Relaxed structures from a DFT study of interstitial K at the Frank partial of interstitial type in Si (Fd-3m)

They can include metastable forms and reference structures, such as a clean host or a free molecule. Learned potentials proposed many of the starting structures, and made any amorphous part.

The defect in the dipole's cell (KSi624, net moment 1 μB), relaxed in r2SCAN:
625
Lattice="20.0514 -20.3168 -0.0005 20.2121 20.3168 -0.0013 0 0 15.3992" pbc="T T T"
Si 25.353 -12.394 0.009
Si 25.373 -10.052 0.037
Si 18.65 -9.761 0.016
Si 14.119 -9.168 0.008
Si 20.901 -9.007 0.027
Si 14.139 -6.775 0.04
Si 23.315 5.932 0.041
Si 25.544 6.822 0.034
Si 18.797 9.02 0.025
Si 25.572 9.209 0.004
Si 21.042 9.78 0.007
Si 14.33 10.034 0.039
Si 14.355 12.375 0.01
Si 27.657 -9.527 0.074
Si 27.671 -7.146 0.078
Si 20.935 -6.654 0.055
Si 29.968 -6.691 0.104
Si 23.218 -5.961 0.062
Si 16.374 -5.903 0.057
Si 23.265 -3.58 0.078
Si 16.384 -3.523 0.101
Si 25.558 -2.861 0.071
Si 11.801 -2.814 0.114
Si 18.661 -2.74 0.1
Si 21.021 2.756 0.093
Si 14.158 2.885 0.145
Si 16.442 3.599 0.115
Si 23.293 3.552 0.072
Si 16.49 5.973 0.077
Si 9.774 6.555 0.111
Si 18.766 6.67 0.057
Si 12.045 7.113 0.087
Si 12.051 9.483 0.06
Si 29.99 -4.341 0.167
Si 18.698 -0.368 0.168
Si 20.968 0.384 0.153
Si 9.751 4.161 0.163
Si 14.168 0.466 0.261
Si 11.909 -0.298 0.418
Si 8.302 -1.336 1.479
Si 6.015 -1.133 1.609
Si 5.948 1.128 1.666
Si 19.736 -19.146 1.785
Si 6.389 -4.761 1.845
Si 8.507 -3.632 1.841
Si 35.921 -1.972 1.809
Si 33.821 -1.158 1.779
K 28.068 0.453 1.812
Si 33.641 1.101 1.779
Si 31.33 1.226 1.759
Si 3.838 1.958 1.758
Si 37.796 1.974 1.787
Si 22.133 16.018 1.843
Si 22.092 18.358 1.752
Si 19.945 19.161 1.783
Si 24.11 -16.06 1.877
Si 17.55 -16 1.866
Si 19.746 -15.203 1.873
Si 26.437 -13.254 1.933
Si 13.063 -13.233 1.889
Si 19.752 -12.871 1.905
Si 15.251 -12.246 1.904
Si 21.988 -12.138 1.917
Si 15.272 -9.883 1.93
Si 22.02 -9.8 1.949
Si 10.813 -9.576 1.898
Si 17.503 -9.022 1.944
Si 10.86 -7.197 1.89
Si 33.366 -4.777 1.915
Si 35.651 -4.27 1.885
Si 26.763 3.575 1.946
Si 31.134 3.579 1.871
Si 6.354 4.739 1.895
Si 33.264 4.748 1.868
Si 26.739 6.037 1.932
Si 28.851 7.21 1.895
Si 22.191 9.042 1.933
Si 28.89 9.592 1.894
Si 17.685 9.815 1.947
Si 24.415 9.909 1.921
Si 17.712 12.149 1.916
Si 24.43 12.264 1.889
Si 19.942 12.889 1.896
Si 13.28 13.217 1.939
Si 26.616 13.231 1.869
Si 19.942 15.219 1.864
Si 28.743 -10.451 2.003
Si 24.297 -9.168 1.963
Si 31.048 -7.611 1.999
Si 24.339 -6.798 1.985
Si 17.529 -6.657 1.976
Si 26.625 -6.166 2
Si 12.982 -6.035 1.968
Si 19.795 -5.878 1.984
Si 26.675 -3.742 2.01
Si 12.969 -3.598 2.027
Si 19.829 -3.512 2.013
Si 28.965 -3.096 2.01
Si 22.127 -2.783 2.011
Si 15.229 -2.741 2.033
Si 22.202 -0.408 2.038
Si 24.513 0.376 2.021
Si 17.588 2.795 2.04
Si 24.487 2.768 1.982
Si 19.874 3.533 2.015
Si 19.909 5.896 1.982
Si 13.106 6.193 2.023
Si 22.169 6.68 1.964
Si 15.384 6.817 1.999
Si 8.689 7.489 2.021
Si 15.413 9.178 1.969
Si 10.978 10.361 1.996
Si 17.561 0.419 2.096
Si 10.784 3.154 2.122
Si 13.064 3.79 2.061
Si 15.297 -0.347 2.158
Si 10.868 0.718 2.417
Si 8.821 -0.063 3.341
Si 5.036 -1.921 3.556
Si 7.145 1.598 3.586
Si 20.748 -18.341 3.714
Si 32.677 -1.662 3.713
Si 2.883 -1.152 3.669
Si 36.878 -1.151 3.74
Si 30.982 -0.047 3.723
Si 2.836 1.16 3.684
Si 36.817 1.163 3.716
Si 34.661 1.926 3.678
Si 18.96 18.354 3.726
Si 20.823 -15.999 3.793
Si 23.04 -15.26 3.805
Si 16.451 -15.233 3.794
Si 16.427 -12.91 3.824
Si 23.076 -12.947 3.839
Si 18.642 -12.098 3.833
Si 11.959 -10.233 3.826
Si 9.711 -6.54 3.804
Si 5.184 -4.21 3.76
Si 9.729 -4.15 3.787
Si 32.259 -3.94 3.828
Si 7.436 3.883 3.817
Si 29.974 4.173 3.831
Si 34.492 4.221 3.787
Si 29.991 6.562 3.825
Si 32.125 7.718 3.819
Si 25.584 9.182 3.833
Si 27.743 10.252 3.816
Si 21.052 12.119 3.822
Si 27.788 12.617 3.795
Si 16.628 12.946 3.843
Si 23.26 12.937 3.805
Si 16.662 15.259 3.815
Si 23.227 15.256 3.772
Si 18.871 16.012 3.79
Si 25.354 -12.39 3.858
Si 25.377 -10.047 3.885
Si 18.655 -9.756 3.865
Si 27.66 -9.52 3.92
Si 14.121 -9.167 3.858
Si 20.906 -9.002 3.876
Si 27.684 -7.138 3.92
Si 14.141 -6.774 3.888
Si 29.98 -6.686 3.915
Si 20.942 -6.65 3.905
Si 23.226 -5.954 3.913
Si 16.378 -5.9 3.904
Si 29.955 -4.336 3.899
Si 23.268 -3.574 3.938
Si 16.392 -3.52 3.946
Si 18.674 -2.738 3.943
Si 29.104 -1.427 3.896
Si 21.043 2.752 3.93
Si 23.322 3.537 3.914
Si 23.329 5.918 3.881
Si 16.489 5.974 3.925
Si 18.765 6.671 3.902
Si 25.569 6.781 3.86
Si 18.796 9.021 3.873
Si 12.049 9.49 3.936
Si 21.041 9.78 3.852
Si 14.329 10.036 3.895
Si 14.354 12.376 3.87
Si 25.559 -2.863 3.95
Si 11.799 -2.815 3.962
Si 18.736 -0.367 3.99
Si 21.029 0.379 3.965
Si 14.156 2.885 3.993
Si 27.904 2.871 4.01
Si 16.441 3.599 3.959
Si 9.749 4.162 4.013
Si 9.773 6.558 3.963
Si 12.043 7.118 3.951
Si 25.558 -0.437 4.085
Si 14.163 0.466 4.105
Si 11.904 -0.298 4.264
Si 27.764 0.379 4.702
Si 8.3 -1.335 5.327
Si 6.013 -1.132 5.458
Si 5.943 1.128 5.517
Si 19.746 -19.143 5.645
Si 33.812 -1.137 5.647
Si 33.747 1.127 5.61
Si 31.475 1.345 5.569
Si 3.833 1.96 5.611
Si 22.1 18.359 5.61
Si 19.956 19.163 5.647
Si 24.111 -16.057 5.726
Si 17.552 -15.994 5.717
Si 19.748 -15.199 5.722
Si 13.082 -13.211 5.743
Si 10.811 -9.574 5.748
Si 10.859 -7.195 5.739
Si 6.389 -4.761 5.692
Si 35.638 -4.265 5.737
Si 8.506 -3.631 5.689
Si 35.909 -1.969 5.676
Si 37.81 1.979 5.651
Si 31.19 3.65 5.741
Si 6.356 4.743 5.745
Si 33.307 4.779 5.73
Si 28.887 9.599 5.744
Si 24.417 9.906 5.748
Si 24.431 12.261 5.724
Si 19.944 12.888 5.746
Si 26.616 13.23 5.714
Si 19.946 15.218 5.716
Si 22.135 16.019 5.693
Si 26.439 -13.248 5.783
Si 19.756 -12.867 5.755
Si 15.265 -12.233 5.754
Si 21.991 -12.134 5.767
Si 15.277 -9.875 5.78
Si 22.023 -9.796 5.798
Si 24.301 -9.163 5.811
Si 17.507 -9.018 5.793
Si 24.343 -6.793 5.834
Si 17.529 -6.656 5.825
Si 26.632 -6.165 5.845
Si 12.982 -6.034 5.816
Si 19.793 -5.878 5.833
Si 33.344 -4.76 5.759
Si 28.934 -3.04 5.793
Si 19.873 3.531 5.849
Si 19.909 5.895 5.823
Si 26.704 6.082 5.815
Si 22.168 6.681 5.799
Si 15.384 6.817 5.849
Si 28.837 7.221 5.753
Si 22.191 9.042 5.774
Si 15.414 9.177 5.821
Si 17.685 9.815 5.797
Si 17.714 12.148 5.769
Si 13.269 13.234 5.795
Si 28.743 -10.439 5.853
Si 31.022 -7.531 5.868
Si 26.663 -3.743 5.864
Si 12.97 -3.598 5.874
Si 19.824 -3.515 5.865
Si 22.114 -2.779 5.869
Si 15.231 -2.742 5.877
Si 22.12 -0.402 5.924
Si 17.567 0.418 5.918
Si 17.587 2.794 5.879
Si 24.45 2.771 5.862
Si 26.697 3.653 5.889
Si 13.063 3.788 5.91
Si 13.107 6.189 5.876
Si 8.692 7.498 5.872
Si 10.966 10.415 5.863
Si 15.302 -0.347 5.991
Si 24.382 0.378 5.96
Si 10.783 3.154 5.97
Si 10.866 0.718 6.264
Si 28.762 -0.675 6.675
Si 8.82 -0.062 7.19
Si 5.043 -1.922 7.408
Si 30.876 0.075 7.406
Si 7.143 1.599 7.435
Si 32.561 -1.596 7.535
Si 2.891 -1.152 7.524
Si 2.837 1.16 7.541
Si 34.68 1.933 7.548
Si 20.749 -18.339 7.576
Si 20.826 -15.996 7.644
Si 5.187 -4.211 7.61
Si 9.729 -4.148 7.635
Si 36.876 -1.148 7.597
Si 36.83 1.166 7.583
Si 34.51 4.228 7.65
Si 27.787 12.625 7.644
Si 23.263 12.934 7.647
Si 23.23 15.253 7.618
Si 18.87 16.01 7.639
Si 18.957 18.352 7.582
Si 23.044 -15.256 7.654
Si 16.464 -15.227 7.651
Si 16.433 -12.906 7.677
Si 23.079 -12.942 7.689
Si 25.359 -12.382 7.708
Si 18.645 -12.096 7.684
Si 11.958 -10.231 7.676
Si 25.382 -10.037 7.736
Si 18.656 -9.755 7.715
Si 14.119 -9.166 7.707
Si 20.906 -9.002 7.726
Si 14.138 -6.775 7.738
Si 9.711 -6.537 7.652
Si 32.26 -3.886 7.676
Si 7.437 3.884 7.666
Si 29.958 4.184 7.676
Si 23.305 5.94 7.732
Si 29.986 6.57 7.674
Si 18.766 6.669 7.746
Si 25.527 6.849 7.709
Si 32.123 7.723 7.667
Si 18.798 9.019 7.72
Si 25.564 9.226 7.683
Si 21.042 9.779 7.697
Si 14.327 10.04 7.744
Si 27.739 10.263 7.666
Si 21.055 12.118 7.67
Si 14.35 12.382 7.717
Si 16.626 12.948 7.693
Si 16.658 15.261 7.662
Si 27.667 -9.505 7.771
Si 27.673 -7.117 7.775
Si 20.938 -6.65 7.754
Si 29.934 -6.525 7.775
Si 23.221 -5.955 7.762
Si 16.373 -5.903 7.753
Si 29.933 -4.094 7.779
Si 23.265 -3.575 7.791
Si 16.383 -3.524 7.796
Si 11.8 -2.814 7.809
Si 25.555 -2.849 7.809
Si 18.659 -2.741 7.792
Si 18.676 -0.369 7.841
Si 20.934 0.386 7.816
Si 21.005 2.758 7.782
Si 14.157 2.882 7.839
Si 27.857 2.908 7.848
Si 16.44 3.597 7.803
Si 23.272 3.562 7.763
Si 16.49 5.972 7.772
Si 9.774 6.559 7.811
Si 12.042 7.124 7.798
Si 12.045 9.5 7.779
Si 25.493 -0.422 7.938
Si 14.166 0.463 7.946
Si 9.751 4.162 7.862
Si 11.907 -0.299 8.108
Si 27.693 0.447 8.387
Si 8.306 -1.333 9.178
Si 6.019 -1.133 9.31
Si 5.947 1.128 9.37
Si 33.666 1.136 9.436
Si 31.375 1.332 9.379
Si 19.742 -19.145 9.506
Si 6.391 -4.759 9.543
Si 8.509 -3.629 9.539
Si 35.849 -1.953 9.506
Si 33.736 -1.125 9.471
Si 3.837 1.961 9.464
Si 37.804 1.977 9.521
Si 22.138 16.012 9.543
Si 22.104 18.353 9.46
Si 19.961 19.161 9.496
Si 24.112 -16.056 9.577
Si 17.56 -15.996 9.57
Si 19.753 -15.201 9.574
Si 13.078 -13.213 9.59
Si 26.44 -13.247 9.632
Si 19.754 -12.869 9.606
Si 15.262 -12.235 9.604
Si 21.989 -12.139 9.618
Si 15.274 -9.877 9.63
Si 22.016 -9.802 9.648
Si 10.811 -9.568 9.598
Si 17.504 -9.021 9.643
Si 10.858 -7.191 9.589
Si 33.344 -4.749 9.599
Si 35.636 -4.256 9.581
Si 31.175 3.648 9.58
Si 6.357 4.745 9.594
Si 33.299 4.776 9.579
Si 26.67 6.151 9.641
Si 28.831 7.236 9.599
Si 22.185 9.052 9.626
Si 28.885 9.609 9.594
Si 17.688 9.812 9.646
Si 24.405 9.93 9.603
Si 17.716 12.147 9.616
Si 24.426 12.278 9.578
Si 19.946 12.885 9.595
Si 13.262 13.244 9.636
Si 26.617 13.234 9.565
Si 19.946 15.215 9.564
Si 28.744 -10.438 9.699
Si 24.293 -9.172 9.663
Si 31.008 -7.498 9.686
Si 24.32 -6.806 9.687
Si 17.523 -6.659 9.674
Si 26.602 -6.183 9.703
Si 12.98 -6.034 9.666
Si 19.786 -5.883 9.682
Si 26.627 -3.768 9.732
Si 12.966 -3.598 9.725
Si 19.811 -3.521 9.714
Si 22.097 -2.782 9.716
Si 15.225 -2.744 9.728
Si 22.031 -0.405 9.746
Si 24.252 0.393 9.745
Si 17.572 2.795 9.731
Si 24.407 2.794 9.693
Si 19.851 3.539 9.702
Si 26.633 3.752 9.669
Si 19.898 5.901 9.675
Si 13.108 6.189 9.721
Si 22.152 6.694 9.652
Si 15.387 6.815 9.697
Si 8.693 7.498 9.72
Si 15.415 9.176 9.667
Si 10.96 10.437 9.692
Si 28.891 -3.087 9.819
Si 15.281 -0.35 9.846
Si 17.534 0.419 9.774
Si 10.786 3.153 9.82
Si 13.067 3.786 9.758
Si 10.875 0.717 10.114
Si 28.721 -0.64 10.4
Si 8.828 -0.063 11.041
Si 30.812 0.049 11.247
Si 5.047 -1.923 11.259
Si 7.152 1.598 11.284
Si 20.752 -18.34 11.43
Si 32.517 -1.608 11.378
Si 2.895 -1.153 11.372
Si 36.852 -1.15 11.424
Si 2.84 1.159 11.392
Si 36.769 1.162 11.431
Si 34.598 1.917 11.398
Si 18.939 18.353 11.417
Si 20.826 -15.998 11.497
Si 23.042 -15.259 11.506
Si 16.46 -15.235 11.498
Si 16.426 -12.913 11.525
Si 23.076 -12.946 11.54
Si 18.64 -12.101 11.534
Si 11.956 -10.231 11.525
Si 9.711 -6.535 11.504
Si 5.188 -4.212 11.461
Si 9.73 -4.146 11.487
Si 32.272 -3.905 11.53
Si 7.439 3.884 11.515
Si 29.945 4.182 11.509
Si 34.504 4.218 11.493
Si 29.983 6.571 11.517
Si 32.119 7.722 11.513
Si 25.555 9.247 11.533
Si 27.738 10.268 11.517
Si 21.055 12.118 11.523
Si 27.787 12.628 11.497
Si 16.625 12.95 11.537
Si 23.265 12.933 11.508
Si 16.656 15.264 11.506
Si 23.231 15.251 11.474
Si 18.868 16.01 11.485
Si 25.356 -12.39 11.558
Si 25.375 -10.046 11.586
Si 18.65 -9.76 11.565
Si 27.661 -9.522 11.621
Si 14.117 -9.168 11.557
Si 20.9 -9.008 11.576
Si 27.663 -7.14 11.622
Si 14.136 -6.776 11.588
Si 20.927 -6.657 11.605
Si 29.934 -6.588 11.63
Si 23.207 -5.964 11.615
Si 16.371 -5.905 11.604
Si 23.242 -3.585 11.644
Si 16.378 -3.526 11.647
Si 18.652 -2.743 11.643
Si 20.988 2.761 11.629
Si 27.775 3.005 11.575
Si 23.249 3.574 11.604
Si 16.49 5.972 11.625
Si 23.295 5.951 11.581
Si 18.766 6.669 11.604
Si 25.509 6.878 11.552
Si 12.043 7.126 11.638
Si 18.798 9.019 11.573
Si 12.045 9.504 11.611
Si 21.042 9.78 11.554
Si 14.328 10.041 11.588
Si 14.349 12.382 11.558
Si 29.964 -4.196 11.662
Si 25.525 -2.855 11.655
Si 11.801 -2.814 11.662
Si 18.652 -0.369 11.691
Si 25.321 -0.422 11.67
Si 20.897 0.388 11.66
Si 14.158 2.881 11.693
Si 16.44 3.597 11.661
Si 9.752 4.163 11.711
Si 9.775 6.559 11.66
Si 14.169 0.463 11.808
Si 11.909 -0.299 11.966
Si 27.424 0.601 11.972
Si 8.307 -1.335 13.029
Si 6.021 -1.133 13.161
Si 5.954 1.127 13.217
Si 19.723 -19.146 13.347
Si 35.85 -1.957 13.341
Si 33.732 -1.144 13.302
Si 33.576 1.116 13.298
Si 31.256 1.255 13.266
Si 3.845 1.959 13.311
Si 22.097 18.356 13.303
Si 19.952 19.161 13.332
Si 24.113 -16.058 13.427
Si 17.549 -16.002 13.42
Si 19.745 -15.205 13.425
Si 13.07 -13.226 13.435
Si 10.811 -9.569 13.448
Si 10.859 -7.191 13.44
Si 6.39 -4.761 13.396
Si 35.639 -4.261 13.43
Si 8.508 -3.631 13.391
Si 37.778 1.972 13.358
Si 31.168 3.601 13.407
Si 6.357 4.742 13.445
Si 33.288 4.758 13.414
Si 28.835 7.235 13.445
Si 28.886 9.609 13.444
Si 24.43 12.267 13.441
Si 19.944 12.886 13.445
Si 26.617 13.232 13.42
Si 19.944 15.217 13.412
Si 22.135 16.015 13.393
Si 26.439 -13.25 13.482
Si 19.748 -12.874 13.456
Si 15.255 -12.243 13.452
Si 21.984 -12.143 13.468
Si 15.271 -9.883 13.479
Si 22.012 -9.808 13.498
Si 24.288 -9.181 13.513
Si 17.5 -9.025 13.493
Si 31.023 -7.544 13.536
Si 24.319 -6.817 13.535
Si 17.519 -6.663 13.526
Si 26.602 -6.202 13.547
Si 12.982 -6.033 13.518
Si 19.781 -5.887 13.534
Si 33.353 -4.765 13.455
Si 24.394 2.791 13.52
Si 26.606 3.788 13.461
Si 19.905 5.898 13.533
Si 26.663 6.173 13.472
Si 22.161 6.688 13.515
Si 15.386 6.816 13.547
Si 22.188 9.048 13.484
Si 15.415 9.177 13.515
Si 17.687 9.813 13.495
Si 24.413 9.914 13.473
Si 10.966 10.406 13.538
Si 17.715 12.148 13.463
Si 13.27 13.229 13.484
Si 28.742 -10.445 13.552
Si 26.654 -3.793 13.565
Si 12.968 -3.597 13.577
Si 19.803 -3.525 13.565
Si 22.083 -2.788 13.567
Si 15.228 -2.742 13.582
Si 21.99 -0.412 13.586
Si 17.557 0.419 13.647
Si 24.19 0.386 13.559
Si 17.581 2.795 13.59
Si 19.863 3.535 13.566
Si 13.066 3.786 13.607
Si 13.108 6.188 13.566
Si 8.692 7.493 13.571
Si 28.98 -3.312 13.686
Si 15.296 -0.347 13.708
Si 10.785 3.153 13.671
Si 10.873 0.718 13.967
Si 27.545 0.5 14.361
Si 8.827 -0.065 14.892
Si 28.98 -1.314 14.962
Si 5.04 -1.922 15.106
Si 7.151 1.597 15.136
Si 2.887 -1.153 15.217
Si 30.911 -0.061 15.197
Si 2.84 1.158 15.233
Si 34.574 1.906 15.235
Si 27.851 2.926 15.245
Si 20.752 -18.342 15.264
Si 20.824 -16 15.344
Si 16.444 -15.241 15.348
Si 5.185 -4.211 15.311
Si 9.73 -4.148 15.339
Si 32.631 -1.657 15.268
Si 36.856 -1.153 15.262
Si 25.485 -0.426 15.339
Si 36.754 1.16 15.272
Si 29.966 4.17 15.326
Si 34.483 4.208 15.342
Si 27.788 12.622 15.35
Si 23.228 15.253 15.324
Si 18.869 16.012 15.334
Si 18.943 18.355 15.258
Si 23.04 -15.261 15.355
Si 16.42 -12.917 15.375
Si 23.074 -12.949 15.389
Si 18.635 -12.103 15.384
Si 11.959 -10.233 15.373
Si 9.711 -6.538 15.356
Si 32.281 -3.942 15.391
Si 7.438 3.883 15.366
Si 29.994 6.561 15.358
Si 32.124 7.719 15.36
Si 27.741 10.258 15.372
Si 21.052 12.119 15.374
Si 16.628 12.947 15.385
Si 23.262 12.934 15.36
Si 16.66 15.26 15.355
